Relaxed structures: KGeH3

In KGeH3, a fraction x of the K atoms was replaced by Rb. Every composition used one cell of 10 atoms with 2 of these sites, and the atoms and the lattice relaxed.

KGeH3 (P21/m), relaxed in HSE06 (our DFT code):
{"group": "P2_1/m", "cell": {"a": 4.828, "b": 5.453, "c": 7.001, "beta": 109.73}, "sites": [["Ge", "2e", 0.3823, 0.25, 0.8226], ["H", "2e", 0.28, 0.75, 0.1635], ["H", "4f", 0.2999, 0.0371, 0.653], ["K", "2e", 0.1447, 0.25, 0.2545]]}

KGeH3 (P21/m), relaxed in PBEsol (our DFT code):
{"group": "P2_1/m", "cell": {"a": 4.67, "b": 5.31, "c": 6.83, "beta": 109.5}, "sites": [["Ge", "2e", 0.4376, 0.75, 0.8299], ["H", "2e", 0.0955, 0.75, 0.8372], ["H", "4f", 0.3515, 0.5316, 0.6534], ["K", "2e", 0.1148, 0.75, 0.2577]]}

KGeH3 (P21/m), relaxed in LDA (GPAW):
{"group": "P2_1/m", "cell": {"a": 4.514, "b": 5.126, "c": 6.597, "beta": 109.15}, "sites": [["Ge", "2e", 0.435, 0.75, 0.8313], ["H", "2e", 0.0777, 0.75, 0.8365], ["H", "4f", 0.3467, 0.5231, 0.6477], ["K", "2e", 0.1177, 0.75, 0.2587]]}

KGeH3 (P21/m), relaxed in LAK (VASP):
{"group": "P2_1/m", "cell": {"a": 4.824, "b": 5.32, "c": 6.974, "beta": 110.02}, "sites": [["Ge", "2e", 0.3743, 0.25, 0.8121], ["H", "2e", 0.2831, 0.75, 0.1641], ["H", "4f", 0.2995, 0.0301, 0.642], ["K", "2e", 0.143, 0.25, 0.2531]]}

RbKGe2H6 (Pm), relaxed in PBEsol (our DFT code):
{"group": "Pm", "cell": {"a": 4.764, "b": 5.42, "c": 6.952, "beta": 109.15}, "sites": [["Ge", "1a", 0.559, 0, 0.1719], ["Ge", "1b", 0.4334, 0.5, 0.8327], ["H", "1a", 0.8872, 0, 0.153], ["H", "1b", 0.0923, 0.5, 0.8292], ["H", "2c", 0.36, 0.2852, 0.6605], ["H", "2c", 0.6522, 0.2126, 0.3455], ["K", "1a", 0.8873, 0, 0.7434], ["Rb", "1b", 0.1163, 0.5, 0.2576]]}

RbKGe2H6 (Pm), relaxed in r2SCAN (our DFT code):
{"group": "Pm", "cell": {"a": 4.88, "b": 5.495, "c": 7.086, "beta": 109.7}, "sites": [["Ge", "1a", 0.5598, 0, 0.1828], ["Ge", "1b", 0.4331, 0.5, 0.8225], ["H", "1a", 0.8696, 0, 0.1542], ["H", "1b", 0.1083, 0.5, 0.8276], ["H", "2c", 0.3558, 0.2886, 0.6562], ["H", "2c", 0.6572, 0.2093, 0.3501], ["K", "1a", 0.8898, 0, 0.7478], ["Rb", "1b", 0.1135, 0.5, 0.2525]]}

RbKGe2H6 (Pm), relaxed in LDA (GPAW):
{"group": "Pm", "cell": {"a": 4.618, "b": 5.248, "c": 6.725, "beta": 108.76}, "sites": [["Ge", "1a", 0.5601, 0, 0.1704], ["Ge", "1b", 0.4314, 0.5, 0.8348], ["H", "1a", 0.9018, 0, 0.1524], ["H", "1b", 0.0754, 0.5, 0.8267], ["H", "2c", 0.3585, 0.277, 0.6563], ["H", "2c", 0.656, 0.2195, 0.3511], ["K", "1a", 0.8847, 0, 0.7418], ["Rb", "1b", 0.1176, 0.5, 0.2591]]}

RbKGe2H6 (Pm), relaxed in GAM (VASP):
{"group": "Pm", "cell": {"a": 4.984, "b": 5.641, "c": 7.315, "beta": 109.4}, "sites": [["Ge", "1a", 0.3855, 0, 0.823], ["Ge", "1b", 0.6275, 0.5, 0.1834], ["H", "1a", 0.7114, 0, 0.8238], ["H", "1b", 0.2936, 0.5, 0.16], ["H", "2c", 0.2978, 0.2085, 0.6589], ["H", "2c", 0.6967, 0.2932, 0.3483], ["K", "1b", 0.8452, 0.5, 0.7346], ["Rb", "1a", 0.148, 0, 0.2607]]}

RbKGe2H6 (Pm), relaxed in LAK (VASP):
{"group": "Pm", "cell": {"a": 4.882, "b": 5.509, "c": 7.115, "beta": 109.88}, "sites": [["Ge", "1a", 0.5625, 0, 0.1865], ["Ge", "1b", 0.4307, 0.5, 0.819], ["H", "1a", 0.8726, 0, 0.1555], ["H", "1b", 0.1047, 0.5, 0.826], ["H", "2c", 0.3527, 0.2865, 0.6527], ["H", "2c", 0.661, 0.2111, 0.3542], ["K", "1a", 0.8873, 0, 0.7457], ["Rb", "1b", 0.1148, 0.5, 0.2535]]}

RbGeH3 (P21/m), relaxed in PBEsol (our DFT code):
{"group": "P2_1/m", "cell": {"a": 4.841, "b": 5.514, "c": 7.074, "beta": 108.81}, "sites": [["Ge", "2e", 0.4365, 0.75, 0.8299], ["H", "2e", 0.1079, 0.75, 0.8391], ["H", "4f", 0.3538, 0.5402, 0.6602], ["Rb", "2e", 0.115, 0.75, 0.2558]]}

RbGeH3 (P21/m), relaxed in r2SCAN (our DFT code):
{"group": "P2_1/m", "cell": {"a": 4.962, "b": 5.592, "c": 7.216, "beta": 109.29}, "sites": [["Ge", "2e", 0.4359, 0.75, 0.8188], ["H", "2e", 0.1248, 0.75, 0.8377], ["H", "4f", 0.349, 0.5434, 0.6553], ["Rb", "2e", 0.1122, 0.75, 0.2508]]}

RbGeH3 (P21/m), relaxed in GAM (VASP):
{"group": "P2_1/m", "cell": {"a": 5.045, "b": 5.743, "c": 7.44, "beta": 109.63}, "sites": [["Ge", "2e", 0.4404, 0.75, 0.8227], ["H", "2e", 0.1272, 0.75, 0.8372], ["H", "4f", 0.3553, 0.5463, 0.6604], ["Rb", "2e", 0.1137, 0.75, 0.2617]]}

RbGeH3 (P21/m), relaxed in LAK (VASP):
{"group": "P2_1/m", "cell": {"a": 4.97, "b": 5.584, "c": 7.235, "beta": 109.43}, "sites": [["Ge", "2e", 0.4298, 0.75, 0.8154], ["H", "2e", 0.1185, 0.75, 0.8368], ["H", "4f", 0.3423, 0.5406, 0.6516], ["Rb", "2e", 0.116, 0.75, 0.2523]]}
